Relaxed structures: Pm-3m TaIr3(110) on Pa-3 PtP2(100)

3 cells of TaIr3(110) on 2 of PtP2(100), with [1-10] along [010]; the film is strained by +4.0% and −2.0% in the plane and +0.1% along its normal. The learned potential PET-MAD placed the film on the substrate, for up to three pairs of terminations. DFT then relaxed up to 6 Å on each side of the interface, with the rest of the substrate held and the rest of the film rigid, and the same atoms of each slab alone.

The interface (45 Ir, 64 P, 32 Pt and 15 Ta atoms), relaxed in r2SCAN+rVV10:
156
Lattice="5.7128 0 0 0 11.4257 0 0 0 50.4" pbc="T T F"
P 5.02 0.727 7.68
P 3.548 3.588 7.685
P 5.02 6.44 7.68
P 3.548 9.301 7.685
Pt 2.9 0.003 8.363
Pt 5.668 2.86 8.36
Pt 2.9 5.716 8.363
Pt 5.668 8.573 8.36
P 2.221 2.241 8.783
P 0.633 5.098 8.785
P 2.221 7.954 8.783
P 0.633 10.811 8.785
P 5.078 2.217 10.506
P 3.492 5.073 10.508
P 5.078 7.93 10.506
P 3.492 10.786 10.508
Pt 2.852 2.851 11.118
Pt 0.004 5.709 11.119
Pt 2.852 8.563 11.118
Pt 0.004 11.422 11.119
P 2.219 0.636 11.726
P 0.638 3.492 11.725
P 2.219 6.349 11.726
P 0.638 9.205 11.725
P 5.085 0.628 13.33
P 3.484 3.484 13.33
P 5.085 6.341 13.33
P 3.484 9.197 13.33
Pt 2.856 0 13.958
Pt 0 2.856 13.958
Pt 2.856 5.713 13.958
Pt 0 8.569 13.958
P 2.228 2.228 14.586
P 0.628 5.085 14.586
P 2.228 7.941 14.586
P 0.628 10.798 14.586
P 5.085 2.228 16.187
P 3.484 5.085 16.187
P 5.085 7.941 16.187
P 3.484 10.798 16.187
Pt 0 0 16.815
Pt 2.856 2.856 16.815
Pt 0 5.713 16.815
Pt 2.856 8.569 16.815
P 2.228 0.628 17.443
P 0.628 3.484 17.443
P 2.228 6.341 17.443
P 0.628 9.197 17.443
P 5.085 0.628 19.043
P 3.484 3.484 19.043
P 5.085 6.341 19.043
P 3.484 9.197 19.043
Pt 2.856 0 19.671
Pt 0 2.856 19.671
Pt 2.856 5.713 19.671
Pt 0 8.569 19.671
P 2.228 2.228 20.299
P 0.628 5.085 20.299
P 2.228 7.941 20.299
P 0.628 10.798 20.299
P 5.085 2.228 21.9
P 3.484 5.085 21.9
P 5.085 7.941 21.9
P 3.484 10.798 21.9
Pt 0 0 22.528
Pt 2.856 2.856 22.528
Pt 0 5.713 22.528
Pt 2.856 8.569 22.528
P 2.228 0.628 23.155
P 0.628 3.484 23.155
P 2.228 6.341 23.155
P 0.628 9.197 23.155
P 3.484 3.476 24.745
P 5.045 0.637 24.761
P 5.12 6.335 24.76
P 3.482 9.213 24.769
Pt 2.797 0.022 25.4
Pt 0.001 2.86 25.383
Pt 2.884 5.708 25.365
Pt 0.021 8.572 25.386
P 2.221 2.248 26.042
P 0.674 5.066 26.028
P 0.573 10.803 26.028
P 2.263 7.936 26.052
P 3.569 4.986 27.531
P 5.118 2.222 27.64
P 5.188 7.858 27.584
P 3.321 10.884 27.654
Pt 5.511 0.003 28.192
Pt 2.958 2.835 28.209
Pt 0.031 5.624 28.228
Pt 3.022 8.62 28.227
P 0.409 9.254 28.934
P 2.854 6.423 28.951
P 1.912 0.343 29.136
P 0.513 3.47 29.065
Ir 4.607 2.268 30.46
Ir 4.542 9.749 30.5
Ir 1.812 2.215 30.556
Ir 1.472 6.026 30.619
Ir 4.509 6.066 30.584
Ir 1.851 9.823 30.573
Ta 0.253 0.315 31.828
Ir 3.173 0.323 31.908
Ta 0.204 4.076 31.875
Ir 3.134 4.139 31.939
Ta 0.239 7.939 31.874
Ir 3.093 7.895 31.958
Ir 1.689 2.214 33.247
Ir 4.558 2.21 33.249
Ir 1.7 6.003 33.298
Ir 4.533 6.015 33.296
Ir 1.677 9.832 33.266
Ir 4.555 9.828 33.256
Ir 0.261 0.311 34.598
Ta 3.12 0.306 34.584
Ir 0.262 4.11 34.627
Ta 3.115 4.111 34.599
Ir 0.261 7.926 34.627
Ta 3.109 7.931 34.597
Ir 1.69 2.211 35.994
Ir 4.546 2.21 35.995
Ir 1.69 6.02 35.994
Ir 4.546 6.019 35.995
Ir 1.69 9.829 35.994
Ir 4.546 9.828 35.995
Ta 0.262 0.306 37.37
Ir 3.117 0.308 37.369
Ta 0.262 4.115 37.37
Ir 3.117 4.117 37.369
Ta 0.262 7.924 37.37
Ir 3.117 7.926 37.369
Ir 1.691 2.211 38.751
Ir 4.544 2.21 38.752
Ir 1.691 6.019 38.751
Ir 4.544 6.019 38.752
Ir 1.691 9.828 38.751
Ir 4.544 9.828 38.752
Ir 0.264 0.308 40.125
Ta 3.116 0.306 40.13
Ir 0.264 4.117 40.125
Ta 3.116 4.114 40.13
Ir 0.264 7.925 40.125
Ta 3.116 7.923 40.13
Ir 1.652 2.21 41.563
Ir 4.584 2.209 41.555
Ir 1.652 6.019 41.563
Ir 4.584 6.018 41.555
Ir 1.652 9.827 41.563
Ir 4.584 9.826 41.555
Ta 0.26 0.306 42.702
Ir 3.122 0.305 42.731
Ta 0.26 4.115 42.702
Ir 3.122 4.114 42.731
Ta 0.26 7.923 42.702
Ir 3.122 7.923 42.731

The strained slab of Pm-3m TaIr3(110) alone (45 Ir and 15 Ta atoms), relaxed in r2SCAN+rVV10:
60
Lattice="5.7128 0 0 0 11.4257 0 0 0 25.6" pbc="T T F"
Ir 1.633 2.262 6.762
Ir 4.575 2.262 6.762
Ir 1.633 6.07 6.762
Ir 4.575 6.07 6.762
Ir 1.633 9.879 6.762
Ir 4.575 9.879 6.762
Ta 0.248 0.358 7.944
Ta 0.246 4.166 7.944
Ta 0.246 7.975 7.944
Ir 3.103 0.357 8.033
Ir 3.104 4.166 8.033
Ir 3.104 7.975 8.033
Ir 1.689 2.262 9.407
Ir 4.518 2.261 9.407
Ir 1.689 6.07 9.407
Ir 4.518 6.07 9.407
Ir 1.689 9.879 9.407
Ir 4.518 9.879 9.407
Ta 3.103 0.358 10.738
Ta 3.103 4.166 10.738
Ta 3.103 7.975 10.738
Ir 0.247 0.357 10.759
Ir 0.247 4.166 10.759
Ir 0.247 7.974 10.759
Ir 1.675 2.262 12.117
Ir 4.532 2.261 12.118
Ir 1.675 6.071 12.117
Ir 4.532 6.07 12.118
Ir 1.675 9.879 12.117
Ir 4.532 9.878 12.118
Ta 0.247 0.357 13.493
Ir 3.103 0.359 13.492
Ta 0.247 4.166 13.493
Ir 3.103 4.168 13.492
Ta 0.247 7.974 13.493
Ir 3.103 7.976 13.492
Ir 1.676 2.261 14.874
Ir 4.53 2.261 14.875
Ir 1.676 6.07 14.874
Ir 4.53 6.069 14.875
Ir 1.676 9.878 14.874
Ir 4.53 9.878 14.875
Ir 0.25 0.359 16.248
Ir 0.25 4.167 16.248
Ir 0.25 7.976 16.248
Ta 3.102 0.357 16.253
Ta 3.102 4.165 16.253
Ta 3.102 7.974 16.253
Ir 1.637 2.261 17.686
Ir 4.569 2.26 17.678
Ir 1.637 6.069 17.686
Ir 4.569 6.069 17.678
Ir 1.637 9.878 17.686
Ir 4.569 9.877 17.678
Ta 0.245 0.357 18.826
Ta 0.245 4.165 18.826
Ta 0.245 7.974 18.826
Ir 3.107 0.356 18.854
Ir 3.107 4.165 18.854
Ir 3.107 7.973 18.854

The interface (45 Ir, 64 P, 32 Pt and 15 Ta atoms), relaxed in r2SCAN+rVV10:
156
Lattice="5.7128 0 0 0 11.4257 0 0 0 50.4" pbc="T T F"
P 5.02 0.727 7.687
P 3.548 3.588 7.692
P 5.02 6.44 7.687
P 3.548 9.301 7.692
Pt 2.9 0.003 8.37
Pt 5.668 2.86 8.367
Pt 2.9 5.716 8.37
Pt 5.668 8.573 8.367
P 2.221 2.241 8.789
P 0.633 5.098 8.791
P 2.221 7.954 8.789
P 0.633 10.811 8.791
P 5.078 2.217 10.512
P 3.492 5.073 10.515
P 5.078 7.93 10.512
P 3.492 10.786 10.515
Pt 2.852 2.851 11.125
Pt 0.004 5.709 11.126
Pt 2.852 8.563 11.125
Pt 0.004 11.422 11.126
P 2.219 0.636 11.733
P 0.638 3.492 11.731
P 2.219 6.349 11.733
P 0.638 9.205 11.731
P 5.085 0.628 13.337
P 3.484 3.484 13.337
P 5.085 6.341 13.337
P 3.484 9.197 13.337
Pt 2.856 0 13.965
Pt 0 2.856 13.965
Pt 2.856 5.713 13.965
Pt 0 8.569 13.965
P 2.228 2.228 14.593
P 0.628 5.085 14.593
P 2.228 7.941 14.593
P 0.628 10.798 14.593
P 5.085 2.228 16.194
P 3.484 5.085 16.194
P 5.085 7.941 16.194
P 3.484 10.798 16.194
Pt 0 0 16.821
Pt 2.856 2.856 16.821
Pt 0 5.713 16.821
Pt 2.856 8.569 16.821
P 2.228 0.628 17.449
P 0.628 3.484 17.449
P 2.228 6.341 17.449
P 0.628 9.197 17.449
P 5.085 0.628 19.05
P 3.484 3.484 19.05
P 5.085 6.341 19.05
P 3.484 9.197 19.05
Pt 2.856 0 19.678
Pt 0 2.856 19.678
Pt 2.856 5.713 19.678
Pt 0 8.569 19.678
P 2.228 2.228 20.306
P 0.628 5.085 20.306
P 2.228 7.941 20.306
P 0.628 10.798 20.306
P 5.085 2.228 21.906
P 3.484 5.085 21.906
P 5.085 7.941 21.906
P 3.484 10.798 21.906
Pt 0 0 22.534
Pt 2.856 2.856 22.534
Pt 0 5.713 22.534
Pt 2.856 8.569 22.534
P 2.228 0.628 23.162
P 0.628 3.484 23.162
P 2.228 6.341 23.162
P 0.628 9.197 23.162
P 5.085 6.378 24.737
P 5.075 0.599 24.798
P 3.459 3.468 24.753
P 3.512 9.219 24.772
Pt 5.675 2.837 25.341
Pt 2.836 0.009 25.443
Pt 2.87 5.705 25.352
Pt 0.052 8.602 25.412
P 0.629 5.072 25.914
P 2.181 2.207 26
P 2.281 7.946 26
P 0.611 10.817 26.158
P 5.019 2.222 27.577
P 3.535 5.011 27.61
P 5.242 7.974 27.645
P 3.46 10.819 27.824
Pt 0.023 5.717 28.095
Pt 2.822 2.839 28.235
Pt 3.079 8.506 28.218
Pt 5.619 0.142 28.418
P 0.608 3.581 28.626
P 2.244 6.366 28.661
P 0.951 8.576 29.228
P 2.088 0.649 29.288
Ir 1.063 2.623 30.55
Ta 3.909 10.133 30.466
Ir 0.967 6.609 30.564
Ta 3.945 6.61 30.577
Ir 0.978 10.323 30.594
Ta 4.007 2.788 30.661
Ir 2.583 0.758 31.739
Ir 2.462 4.639 31.848
Ir 5.304 0.808 31.858
Ir 5.343 4.632 31.883
Ir 2.421 8.43 31.963
Ir 5.301 8.441 31.954
Ta 1.04 2.715 33.28
Ir 3.875 2.714 33.265
Ta 1.052 6.511 33.309
Ir 3.891 6.509 33.254
Ir 3.894 10.343 33.263
Ta 1.049 10.354 33.309
Ir 2.465 0.821 34.623
Ir 5.322 0.82 34.624
Ir 2.469 4.611 34.638
Ir 5.323 4.61 34.646
Ir 2.47 8.431 34.648
Ir 5.329 8.428 34.653
Ir 1.042 2.718 36.02
Ta 3.899 2.716 36.02
Ir 1.042 6.527 36.02
Ta 3.899 6.525 36.02
Ir 1.042 10.335 36.02
Ta 3.899 10.333 36.02
Ir 2.471 0.812 37.395
Ir 5.328 0.811 37.396
Ir 2.471 4.621 37.395
Ir 5.328 4.62 37.396
Ir 2.471 8.43 37.395
Ir 5.328 8.429 37.396
Ta 1.042 2.717 38.791
Ir 3.9 2.718 38.769
Ta 1.042 6.526 38.791
Ir 3.9 6.526 38.769
Ta 1.042 10.334 38.791
Ir 3.9 10.335 38.769
Ir 2.466 0.811 40.124
Ir 5.334 0.813 40.126
Ir 2.466 4.619 40.124
Ir 5.334 4.621 40.126
Ir 2.466 8.428 40.124
Ir 5.334 8.43 40.126
Ir 1.046 2.718 41.492
Ir 1.046 6.526 41.492
Ir 1.046 10.335 41.492
Ta 3.903 2.717 41.597
Ta 3.903 6.526 41.597
Ta 3.903 10.335 41.597
Ir 2.509 0.813 42.766
Ir 5.299 0.811 42.77
Ir 2.509 4.622 42.766
Ir 5.299 4.62 42.77
Ir 2.509 8.43 42.766
Ir 5.299 8.429 42.77

The strained slab of Pm-3m TaIr3(110) alone (45 Ir and 15 Ta atoms), relaxed in r2SCAN+rVV10:
60
Lattice="5.7128 0 0 0 11.4257 0 0 0 25.6" pbc="T T F"
Ir 1.157 2.756 6.743
Ir 1.157 6.564 6.743
Ir 1.157 10.373 6.743
Ta 4.013 2.756 6.796
Ta 4.014 6.564 6.796
Ta 4.014 10.373 6.796
Ir 2.595 0.851 7.906
Ir 5.432 0.852 7.906
Ir 2.595 4.66 7.905
Ir 5.432 4.66 7.906
Ir 2.595 8.469 7.905
Ir 5.432 8.469 7.906
Ir 4.014 2.756 9.332
Ir 4.014 6.564 9.332
Ir 4.014 10.373 9.332
Ta 1.157 2.756 9.37
Ta 1.157 6.564 9.37
Ta 1.157 10.373 9.37
Ir 2.583 0.851 10.723
Ir 5.445 0.852 10.723
Ir 2.583 4.66 10.723
Ir 5.445 4.66 10.723
Ir 2.583 8.469 10.723
Ir 5.445 8.469 10.723
Ir 1.157 2.757 12.107
Ta 4.014 2.755 12.108
Ir 1.157 6.565 12.107
Ta 4.014 6.563 12.108
Ir 1.157 10.374 12.107
Ta 4.014 10.372 12.108
Ir 2.586 0.851 13.482
Ir 5.442 0.85 13.483
Ir 2.586 4.66 13.482
Ir 5.442 4.659 13.483
Ir 2.586 8.468 13.482
Ir 5.442 8.467 13.483
Ta 1.157 2.756 14.879
Ir 4.014 2.756 14.856
Ta 1.157 6.564 14.879
Ir 4.014 6.565 14.856
Ta 1.157 10.373 14.879
Ir 4.014 10.373 14.856
Ir 2.58 0.85 16.211
Ir 5.449 0.851 16.213
Ir 2.58 4.658 16.211
Ir 5.449 4.66 16.213
Ir 2.58 8.467 16.211
Ir 5.449 8.468 16.213
Ir 1.16 2.756 17.579
Ir 1.16 6.565 17.579
Ir 1.16 10.374 17.579
Ta 4.017 2.756 17.684
Ta 4.017 6.565 17.684
Ta 4.017 10.373 17.684
Ir 2.624 0.852 18.853
Ir 5.414 0.85 18.857
Ir 2.624 4.66 18.853
Ir 5.414 4.659 18.857
Ir 2.624 8.469 18.853
Ir 5.414 8.467 18.857
